Relaxed structures from a DFT study of a Ge vacancy near the interface of pseudomorphic Si0.5Ge0.5 on Si(001)

They can include metastable forms and reference structures, such as a clean host or a free molecule. Learned potentials proposed many of the starting structures, and made any amorphous part.

A periodic cell (Ge59Si180, charge +1, net moment 1 μB), relaxed in r2SCAN:
239
Lattice="12.174 0 0 0 12.174 0 0 0 33.1968" pbc="T T T"
Ge 7.91 0.598 0.701
Si 11.591 1.819 0.686
Si 3.044 3.025 0.742
Si 6.674 4.266 0.682
Ge 10.345 5.471 0.676
Ge 1.832 6.673 0.725
Si 5.463 7.966 0.697
Ge 9.117 9.164 0.71
Ge 0.628 10.313 0.709
Si 4.267 11.575 0.736
Ge 0.027 0.023 2.121
Si 3.652 1.211 2.123
Ge 7.25 2.455 2.12
Ge 10.996 3.631 2.111
Si 2.411 4.822 2.121
Ge 6.072 6.111 2.061
Ge 9.785 7.319 2.136
Si 1.226 8.5 2.134
Si 4.891 9.765 2.105
Si 8.481 10.964 2.134
Si 1.864 0.615 3.525
Si 5.445 1.793 3.527
Ge 9.128 3.043 3.529
Si 0.626 4.26 3.531
Ge 4.229 5.48 3.506
Ge 7.899 6.729 3.53
Si 11.633 7.881 3.526
Ge 3.057 9.15 3.517
Si 6.682 10.364 3.514
Ge 10.32 11.557 3.512
Ge 4.86 3.626 4.947
Si 0.021 6.07 4.899
Si 3.647 7.309 4.911
Si 7.284 8.564 4.899
Ge 10.988 9.702 4.915
Si 2.466 11.004 4.916
Si 6.079 12.171 4.909
Ge 9.726 1.211 4.997
Ge 1.223 2.43 4.952
Ge 8.497 4.877 4.972
Si 7.853 0.613 6.329
Ge 1.845 6.662 6.32
Ge 5.479 7.908 6.295
Ge 9.116 9.088 6.328
Ge 0.643 10.418 6.34
Si 4.268 11.592 6.288
Si 11.575 1.816 6.379
Si 3.04 3.057 6.37
Si 6.684 4.227 6.355
Ge 10.392 5.484 6.358
Ge 3.659 1.215 7.749
Si 7.263 2.417 7.707
Si 10.991 3.63 7.731
Ge 1.203 8.525 7.746
Ge 4.853 9.774 7.717
Ge 8.534 10.981 7.732
Si 0.001 0.036 7.79
Si 2.47 4.854 7.753
Ge 6.095 6.064 7.759
Si 9.717 7.287 7.774
Si 5.497 1.858 9.139
Ge 9.119 3.025 9.07
Si 4.26 5.454 9.148
Si 10.37 11.54 9.139
Si 1.819 0.618 9.157
Ge 0.633 4.242 9.156
Si 7.927 6.7 9.15
Ge 11.529 7.916 9.193
Ge 3.036 9.141 9.19
Ge 6.694 10.364 9.178
Ge 9.696 1.177 10.523
Si 4.873 3.65 10.511
Ge 8.529 4.867 10.537
Si 2.401 10.995 10.536
Ge 6.092 0.068 10.597
Si 1.266 2.417 10.565
Si 0.042 6.084 10.562
Ge 3.665 7.254 10.6
Ge 7.314 8.498 10.604
Si 10.914 9.765 10.576
Ge 11.566 1.789 11.913
Si 3.091 3.063 11.906
Si 7.926 0.618 12.024
Ge 6.681 4.22 11.973
Ge 10.399 5.486 11.956
Si 1.817 6.632 11.98
Si 5.482 7.884 12.001
Si 9.139 9.181 11.992
Ge 0.599 10.375 11.951
Ge 4.189 11.611 11.968
Si 3.617 1.302 13.344
Si 2.429 4.806 13.348
Si 0.002 0.026 13.377
Si 7.335 2.422 13.406
Ge 10.988 3.615 13.396
Ge 6.043 6.065 13.435
Ge 9.703 7.315 13.384
Ge 1.222 8.486 13.351
Ge 4.879 9.75 13.357
Si 8.58 10.993 13.382
Ge 1.676 1.088 14.745
Si 0.779 3.848 14.739
Ge 5.443 1.868 14.783
Si 9.142 3.03 14.789
Si 4.163 5.474 14.8
Si 7.904 6.644 14.801
Ge 11.595 7.805 14.815
Ge 3.016 9.222 14.806
Ge 6.741 10.399 14.778
Si 10.415 11.538 14.765
Si 6.141 0.057 16.191
Ge 9.964 1.259 16.195
Si 4.631 3.632 16.207
Si 8.462 4.814 16.167
Ge 0.072 5.796 16.154
Si 3.607 7.319 16.183
Ge 7.317 8.496 16.185
Si 10.995 9.718 16.176
Ge 2.385 11.224 16.16
Si 8.005 0.642 17.547
Si 6.574 4.229 17.518
Si 10.313 5.399 17.542
Si 5.439 7.903 17.547
Si 11.931 1.943 17.597
Si 2.711 2.953 17.583
Si 1.824 6.661 17.564
Si 9.176 9.133 17.552
Si 0.609 10.392 17.554
Si 4.304 11.631 17.557
Si 0.032 0.028 18.94
Si 3.626 1.241 18.931
Si 7.298 2.445 18.892
Si 10.985 3.635 18.94
Si 2.411 4.851 18.945
Si 6.067 6.075 18.898
Si 9.764 7.281 18.882
Si 1.214 8.527 18.883
Si 4.855 9.752 18.887
Si 8.542 10.964 18.901
Si 7.92 6.689 20.24
Si 6.696 10.351 20.248
Si 1.847 0.583 20.323
Si 5.479 1.843 20.272
Si 9.126 3.034 20.27
Si 0.595 4.293 20.326
Si 4.265 5.459 20.281
Si 11.571 7.917 20.261
Si 3.04 9.128 20.259
Si 10.349 11.591 20.276
Si 9.727 1.222 21.645
Si 1.218 2.437 21.646
Si 8.529 4.877 21.622
Si 3.649 7.302 21.624
Si 7.308 8.519 21.607
Si 10.96 9.747 21.621
Si 6.081 12.171 21.619
Si 4.879 3.652 21.65
Si 12.172 6.118 21.665
Si 2.442 10.931 21.662
Si 7.901 0.606 22.997
Si 11.561 1.831 23.002
Si 3.046 3.044 23.004
Si 6.71 4.266 22.999
Si 10.341 5.491 23.003
Si 1.835 6.708 23.008
Si 5.484 7.911 22.979
Si 9.129 9.134 22.98
Si 0.603 10.341 23.004
Si 4.272 11.557 23.001
Si 12.169 0.002 24.359
Si 3.655 1.215 24.357
Si 7.306 2.436 24.358
Si 10.954 3.661 24.36
Si 2.438 4.874 24.361
Si 6.09 6.093 24.355
Si 9.731 7.315 24.36
Si 1.216 8.526 24.371
Si 4.879 9.732 24.355
Si 8.518 10.953 24.353
Si 1.826 0.612 25.716
Si 5.479 1.828 25.718
Si 9.132 3.043 25.721
Si 0.609 4.269 25.72
Si 4.266 5.481 25.718
Si 7.912 6.701 25.723
Si 11.561 7.915 25.724
Si 3.049 9.135 25.718
Si 6.699 10.342 25.721
Si 10.343 11.565 25.719
Si 6.087 0 27.076
Si 9.739 1.218 27.084
Si 1.218 2.441 27.077
Si 4.872 3.653 27.08
Si 8.52 4.869 27.082
Si 12.17 6.091 27.086
Si 3.65 7.306 27.078
Si 7.303 8.522 27.087
Si 10.952 9.743 27.085
Si 2.438 10.962 27.076
Si 7.909 0.609 28.441
Si 11.571 1.828 28.44
Si 3.046 3.049 28.439
Si 6.697 4.258 28.445
Si 10.346 5.477 28.445
Si 1.826 6.702 28.443
Si 5.474 7.909 28.44
Si 9.127 9.133 28.448
Si 0.613 10.355 28.436
Si 4.262 11.569 28.438
Si 0.012 0.006 29.802
Si 3.651 1.222 29.8
Si 7.299 2.43 29.809
Si 10.96 3.651 29.805
Si 2.439 4.876 29.802
Si 6.079 6.083 29.803
Si 9.73 7.303 29.805
Si 1.218 8.534 29.8
Si 4.867 9.738 29.792
Si 8.518 10.963 29.808
Si 1.838 0.608 31.174
Si 5.466 1.829 31.172
Si 9.132 3.037 31.162
Si 0.621 4.255 31.161
Si 4.26 5.48 31.175
Si 7.899 6.696 31.165
Si 11.562 7.919 31.151
Si 3.049 9.135 31.162
Si 6.684 10.351 31.158
Si 10.357 11.574 31.154
Si 9.767 1.223 32.526
Si 1.237 2.437 32.539
Si 4.845 3.649 32.545
Si 8.486 4.855 32.511
Si 0.006 6.092 32.493
Si 3.667 7.32 32.527
Si 7.277 8.525 32.519
Si 10.956 9.748 32.504
Si 2.472 10.96 32.535
Si 6.056 12.167 32.522

A periodic cell (Ge59Si180, charge +2), relaxed in r2SCAN:
239
Lattice="12.174 0 0 0 12.174 0 0 0 33.1968" pbc="T T T"
Ge 7.912 0.597 0.699
Si 11.593 1.819 0.684
Si 3.046 3.025 0.741
Si 6.675 4.265 0.681
Ge 10.346 5.471 0.674
Ge 1.833 6.673 0.723
Si 5.463 7.965 0.695
Ge 9.117 9.163 0.708
Ge 0.629 10.312 0.707
Si 4.268 11.574 0.735
Ge 0.027 0.024 2.121
Si 3.653 1.211 2.123
Ge 7.25 2.456 2.121
Ge 10.998 3.632 2.11
Si 2.412 4.823 2.12
Ge 6.073 6.112 2.061
Ge 9.785 7.319 2.136
Si 1.226 8.501 2.132
Si 4.891 9.765 2.105
Si 8.48 10.964 2.135
Si 1.866 0.613 3.524
Si 5.448 1.792 3.528
Ge 9.132 3.042 3.528
Si 0.63 4.259 3.531
Ge 4.232 5.478 3.507
Ge 7.902 6.727 3.53
Si 11.634 7.88 3.524
Ge 3.058 9.148 3.517
Si 6.683 10.362 3.515
Ge 10.321 11.558 3.511
Ge 4.862 3.625 4.95
Si 0.023 6.07 4.901
Si 3.648 7.309 4.913
Si 7.284 8.563 4.903
Ge 10.988 9.703 4.915
Si 2.466 11.002 4.917
Si 6.08 12.17 4.912
Ge 9.728 1.211 4.999
Ge 1.225 2.429 4.952
Ge 8.499 4.877 4.975
Si 7.855 0.612 6.332
Ge 1.848 6.661 6.322
Ge 5.481 7.905 6.3
Ge 9.119 9.087 6.33
Ge 0.643 10.415 6.34
Si 4.269 11.59 6.29
Si 11.578 1.814 6.38
Si 3.042 3.054 6.37
Si 6.687 4.225 6.358
Ge 10.396 5.482 6.361
Si 7.265 2.416 7.714
Si 10.994 3.628 7.735
Ge 4.851 9.772 7.722
Ge 8.535 10.981 7.737
Si 0.004 0.034 7.792
Ge 3.66 1.214 7.752
Si 2.47 4.853 7.756
Ge 6.095 6.06 7.765
Si 9.719 7.286 7.778
Ge 1.203 8.524 7.751
Si 5.497 1.857 9.143
Ge 9.124 3.023 9.074
Si 10.375 11.538 9.142
Si 1.821 0.616 9.159
Ge 0.636 4.239 9.16
Si 4.259 5.45 9.153
Si 7.931 6.695 9.154
Ge 11.533 7.913 9.2
Ge 3.035 9.139 9.198
Ge 6.694 10.363 9.179
Ge 9.701 1.175 10.529
Si 4.87 3.648 10.518
Ge 8.532 4.862 10.543
Si 2.4 10.996 10.544
Ge 6.09 0.068 10.602
Si 1.268 2.414 10.57
Si 0.043 6.077 10.571
Ge 3.662 7.25 10.608
Ge 7.313 8.497 10.6
Si 10.914 9.764 10.581
Ge 11.574 1.786 11.921
Si 3.087 3.06 11.917
Si 7.928 0.615 12.022
Ge 6.68 4.22 11.972
Ge 10.403 5.48 11.967
Si 1.817 6.625 11.991
Si 5.484 7.885 11.998
Si 9.137 9.177 11.99
Ge 0.601 10.374 11.959
Ge 4.188 11.612 11.976
Si 12.172 0.024 13.389
Si 3.616 1.303 13.358
Si 7.336 2.421 13.398
Ge 10.993 3.606 13.41
Si 2.432 4.8 13.365
Ge 6.049 6.069 13.43
Ge 9.701 7.313 13.384
Ge 1.22 8.484 13.355
Ge 4.879 9.749 13.357
Si 8.574 10.986 13.377
Ge 1.676 1.072 14.771
Ge 5.452 1.866 14.78
Si 9.133 3.03 14.787
Si 0.778 3.856 14.77
Si 4.175 5.48 14.798
Si 7.906 6.645 14.8
Ge 11.592 7.81 14.815
Ge 3.02 9.215 14.805
Ge 6.74 10.395 14.776
Si 10.403 11.53 14.762
Si 6.131 0.051 16.186
Ge 9.917 1.242 16.183
Si 4.678 3.648 16.197
Si 8.471 4.82 16.165
Ge 0.07 5.81 16.159
Si 3.612 7.32 16.183
Ge 7.316 8.495 16.184
Si 10.988 9.716 16.176
Ge 2.383 11.208 16.165
Si 6.598 4.239 17.522
Si 10.314 5.409 17.542
Si 5.442 7.904 17.548
Si 7.981 0.633 17.551
Si 11.841 1.913 17.581
Si 2.79 2.983 17.566
Si 1.828 6.669 17.562
Si 9.173 9.132 17.552
Si 0.604 10.385 17.552
Si 4.302 11.625 17.556
Si 0.029 0.024 18.931
Si 3.629 1.243 18.919
Si 7.298 2.445 18.892
Si 10.98 3.64 18.931
Si 2.415 4.856 18.936
Si 6.069 6.078 18.899
Si 9.761 7.285 18.884
Si 1.214 8.527 18.885
Si 4.856 9.751 18.888
Si 8.538 10.962 18.901
Si 7.92 6.692 20.243
Si 1.844 0.593 20.311
Si 5.479 1.845 20.271
Si 9.125 3.034 20.269
Si 0.598 4.287 20.313
Si 4.268 5.463 20.279
Si 11.571 7.917 20.261
Si 3.04 9.131 20.258
Si 6.695 10.351 20.25
Si 10.346 11.59 20.273
Si 6.08 -0.001 21.617
Si 9.729 1.223 21.642
Si 1.216 2.439 21.643
Si 4.875 3.654 21.647
Si 8.527 4.878 21.621
Si 3.647 7.305 21.622
Si 7.306 8.521 21.61
Si 10.96 9.747 21.62
Si 12.172 6.114 21.656
Si 2.439 10.939 21.652
Si 7.901 0.609 22.995
Si 11.562 1.833 23
Si 3.044 3.046 23.003
Si 6.708 4.266 22.997
Si 10.343 5.49 22.998
Si 1.833 6.707 23.004
Si 5.484 7.912 22.979
Si 9.13 9.137 22.98
Si 0.604 10.346 23
Si 4.269 11.561 22.997
Si 12.168 0.004 24.357
Si 3.653 1.217 24.356
Si 7.304 2.438 24.357
Si 10.953 3.662 24.358
Si 2.436 4.876 24.36
Si 6.087 6.094 24.353
Si 9.732 7.315 24.356
Si 1.214 8.528 24.365
Si 4.875 9.735 24.352
Si 8.517 10.956 24.351
Si 1.825 0.613 25.715
Si 5.478 1.829 25.717
Si 9.132 3.045 25.72
Si 0.608 4.27 25.718
Si 4.264 5.482 25.718
Si 7.912 6.701 25.72
Si 11.561 7.917 25.721
Si 3.047 9.136 25.716
Si 6.697 10.344 25.718
Si 10.343 11.568 25.718
Si 6.085 0.002 27.074
Si 9.737 1.22 27.083
Si 1.217 2.443 27.076
Si 4.87 3.655 27.079
Si 8.519 4.872 27.08
Si 12.169 6.094 27.084
Si 3.648 7.308 27.076
Si 7.301 8.524 27.084
Si 10.95 9.745 27.083
Si 2.435 10.964 27.075
Si 7.909 0.61 28.439
Si 11.57 1.829 28.439
Si 3.045 3.05 28.438
Si 6.696 4.259 28.443
Si 10.346 5.479 28.443
Si 1.826 6.704 28.442
Si 5.474 7.91 28.438
Si 9.126 9.134 28.446
Si 0.611 10.356 28.435
Si 4.261 11.57 28.437
Si 0.011 0.008 29.801
Si 3.65 1.223 29.799
Si 7.298 2.432 29.808
Si 10.959 3.654 29.804
Si 2.438 4.878 29.8
Si 6.078 6.085 29.801
Si 9.729 7.306 29.803
Si 1.216 8.535 29.799
Si 4.866 9.74 29.791
Si 8.517 10.965 29.806
Si 11.562 7.92 31.15
Si 1.839 0.608 31.173
Si 5.467 1.83 31.17
Si 9.133 3.037 31.16
Si 0.621 4.255 31.159
Si 4.26 5.481 31.174
Si 7.899 6.697 31.163
Si 3.048 9.136 31.16
Si 6.684 10.351 31.157
Si 10.357 11.575 31.153
Si 9.767 1.225 32.525
Si 1.238 2.438 32.537
Si 4.845 3.651 32.544
Si 8.485 4.856 32.51
Si 0.006 6.093 32.491
Si 3.666 7.321 32.525
Si 7.276 8.526 32.517
Si 10.955 9.75 32.503
Si 2.472 10.962 32.533
Si 6.056 12.169 32.521

A periodic cell (Ge59Si180, charge -1, net moment 1 μB), relaxed in r2SCAN:
239
Lattice="12.174 0 0 0 12.174 0 0 0 33.1968" pbc="T T T"
Ge 7.909 0.598 0.703
Si 11.589 1.819 0.689
Si 3.042 3.024 0.744
Si 6.672 4.267 0.684
Ge 10.343 5.473 0.68
Ge 1.83 6.673 0.728
Si 5.463 7.966 0.699
Ge 9.115 9.164 0.713
Ge 0.627 10.312 0.712
Si 4.266 11.574 0.738
Ge 0.026 0.021 2.124
Si 3.651 1.209 2.125
Ge 7.249 2.455 2.121
Ge 10.994 3.63 2.113
Si 2.41 4.82 2.124
Ge 6.071 6.11 2.064
Ge 9.784 7.319 2.14
Si 1.226 8.499 2.137
Si 4.891 9.764 2.107
Si 8.481 10.964 2.136
Si 1.862 0.615 3.529
Si 5.443 1.794 3.529
Ge 9.125 3.044 3.534
Si 0.623 4.261 3.534
Ge 4.225 5.48 3.51
Ge 7.896 6.73 3.534
Si 11.632 7.883 3.53
Ge 3.056 9.151 3.521
Si 6.681 10.365 3.518
Ge 10.32 11.555 3.518
Ge 4.857 3.624 4.95
Si 0.02 6.069 4.902
Si 3.647 7.309 4.915
Si 7.284 8.565 4.902
Ge 10.989 9.702 4.921
Si 2.465 11.003 4.92
Si 6.077 12.172 4.91
Ge 9.726 1.21 4.997
Ge 1.221 2.43 4.955
Ge 8.496 4.878 4.974
Si 7.852 0.612 6.33
Ge 1.841 6.665 6.324
Ge 5.477 7.911 6.299
Ge 9.114 9.088 6.333
Ge 0.643 10.417 6.349
Si 4.265 11.596 6.293
Si 11.572 1.818 6.385
Si 3.036 3.058 6.375
Si 6.681 4.227 6.356
Ge 10.39 5.485 6.362
Si 7.263 2.416 7.704
Si 10.988 3.631 7.735
Ge 4.853 9.778 7.719
Ge 8.535 10.982 7.733
Si 0.001 0.039 7.793
Ge 3.653 1.216 7.755
Si 2.466 4.856 7.755
Ge 6.095 6.063 7.759
Si 9.718 7.287 7.778
Ge 1.201 8.523 7.756
Si 5.498 1.859 9.136
Ge 9.114 3.025 9.073
Si 4.257 5.458 9.146
Si 10.368 11.541 9.14
Si 1.811 0.624 9.171
Ge 0.63 4.245 9.162
Si 7.926 6.698 9.151
Ge 11.525 7.91 9.205
Ge 3.034 9.151 9.195
Ge 6.693 10.367 9.18
Ge 9.698 1.176 10.523
Si 4.872 3.651 10.502
Ge 8.531 4.868 10.541
Si 2.396 11 10.547
Ge 6.089 0.07 10.599
Si 1.256 2.423 10.579
Si 0.037 6.077 10.579
Ge 3.663 7.26 10.598
Ge 7.313 8.498 10.6
Si 10.915 9.767 10.577
Ge 11.545 1.812 11.932
Si 3.096 3.071 11.901
Si 7.925 0.617 12.022
Ge 6.675 4.221 11.968
Ge 10.401 5.449 11.981
Si 1.822 6.636 11.984
Si 5.48 7.89 11.999
Si 9.138 9.173 11.989
Ge 0.588 10.387 11.964
Ge 4.186 11.625 11.976
Si 2.448 4.814 13.342
Si 12.164 0.04 13.391
Si 3.617 1.316 13.352
Si 7.336 2.423 13.401
Si 10.962 3.6 13.382
Ge 6.047 6.072 13.432
Ge 9.712 7.309 13.383
Ge 1.219 8.491 13.357
Ge 4.872 9.753 13.359
Si 8.575 10.984 13.377
Ge 0.759 3.792 14.739
Ge 1.675 1.091 14.752
Ge 5.451 1.881 14.784
Si 9.153 3.028 14.765
Si 4.179 5.474 14.803
Si 7.911 6.646 14.799
Ge 11.595 7.799 14.826
Ge 3.008 9.234 14.817
Ge 6.733 10.402 14.778
Si 10.392 11.542 14.769
Si 6.1 0.049 16.193
Ge 9.887 1.241 16.208
Si 4.71 3.659 16.23
Si 8.506 4.823 16.159
Ge 0.08 5.809 16.185
Si 3.611 7.323 16.182
Ge 7.315 8.496 16.183
Si 10.985 9.72 16.175
Ge 2.359 11.232 16.178
Si 7.952 0.631 17.536
Si 11.86 1.923 17.518
Si 2.797 2.965 17.513
Si 6.633 4.246 17.507
Si 5.439 7.905 17.549
Si 10.328 5.394 17.559
Si 1.843 6.654 17.577
Si 9.169 9.132 17.555
Si 0.583 10.401 17.566
Si 4.275 11.637 17.567
Si 12.159 0.056 18.922
Si 3.641 1.278 18.923
Si 7.297 2.445 18.897
Si 10.97 3.591 18.925
Si 2.451 4.82 18.923
Si 6.078 6.075 18.898
Si 9.763 7.279 18.886
Si 1.212 8.528 18.881
Si 4.848 9.756 18.887
Si 8.529 10.966 18.901
Si 7.918 6.691 20.246
Si 6.69 10.35 20.25
Si 1.833 0.601 20.281
Si 5.48 1.837 20.276
Si 9.123 3.038 20.272
Si 0.602 4.273 20.282
Si 4.264 5.465 20.277
Si 11.571 7.912 20.261
Si 3.035 9.132 20.259
Si 10.344 11.581 20.275
Si 6.088 0 21.625
Si 9.722 1.218 21.643
Si 1.216 2.436 21.631
Si 4.881 3.654 21.647
Si 8.521 4.872 21.626
Si 0.004 6.095 21.639
Si 3.655 7.305 21.622
Si 7.304 8.521 21.612
Si 10.95 9.741 21.622
Si 2.432 10.952 21.637
Si 7.905 0.602 23.002
Si 11.56 1.829 22.991
Si 3.043 3.044 22.993
Si 6.703 4.268 23.002
Si 10.345 5.486 22.991
Si 1.831 6.702 22.993
Si 5.481 7.915 22.983
Si 9.127 9.129 22.985
Si 0.602 10.345 22.99
Si 4.263 11.561 22.99
Si 12.168 0.001 24.352
Si 3.652 1.217 24.35
Si 7.305 2.435 24.358
Si 10.954 3.657 24.353
Si 2.436 4.872 24.353
Si 6.086 6.093 24.357
Si 9.733 7.306 24.355
Si 1.215 8.524 24.356
Si 4.875 9.739 24.351
Si 8.521 10.951 24.357
Si 1.824 0.612 25.71
Si 5.476 1.827 25.714
Si 9.132 3.043 25.718
Si 0.607 4.267 25.714
Si 4.26 5.48 25.716
Si 7.912 6.697 25.721
Si 11.562 7.915 25.716
Si 3.045 9.134 25.711
Si 6.696 10.344 25.718
Si 10.346 11.564 25.718
Si 6.086 0 27.075
Si 9.74 1.217 27.081
Si 1.218 2.44 27.073
Si 4.87 3.652 27.077
Si 8.52 4.867 27.081
Si 12.171 6.091 27.08
Si 3.647 7.306 27.074
Si 7.303 8.521 27.082
Si 10.955 9.741 27.082
Si 2.436 10.961 27.071
Si 7.909 0.609 28.44
Si 11.57 1.828 28.439
Si 3.044 3.048 28.438
Si 6.694 4.256 28.444
Si 10.346 5.478 28.442
Si 1.824 6.702 28.441
Si 5.473 7.908 28.436
Si 9.126 9.133 28.445
Si 0.613 10.354 28.435
Si 4.259 11.568 28.435
Si 0.012 0.005 29.801
Si 3.65 1.219 29.799
Si 7.299 2.429 29.809
Si 10.96 3.651 29.804
Si 2.438 4.875 29.801
Si 6.078 6.082 29.801
Si 9.73 7.303 29.803
Si 1.218 8.533 29.8
Si 4.867 9.736 29.79
Si 8.519 10.962 29.806
Si 1.837 0.607 31.175
Si 5.465 1.828 31.172
Si 9.131 3.038 31.162
Si 0.619 4.255 31.162
Si 4.258 5.479 31.176
Si 7.898 6.696 31.164
Si 11.56 7.92 31.151
Si 3.049 9.134 31.162
Si 6.684 10.35 31.157
Si 10.356 11.574 31.154
Si 9.767 1.222 32.526
Si 1.236 2.436 32.54
Si 4.845 3.648 32.545
Si 8.485 4.855 32.512
Si 0.005 6.092 32.494
Si 3.667 7.319 32.529
Si 7.278 8.524 32.519
Si 10.956 9.748 32.505
Si 2.472 10.959 32.535
Si 6.056 12.165 32.523
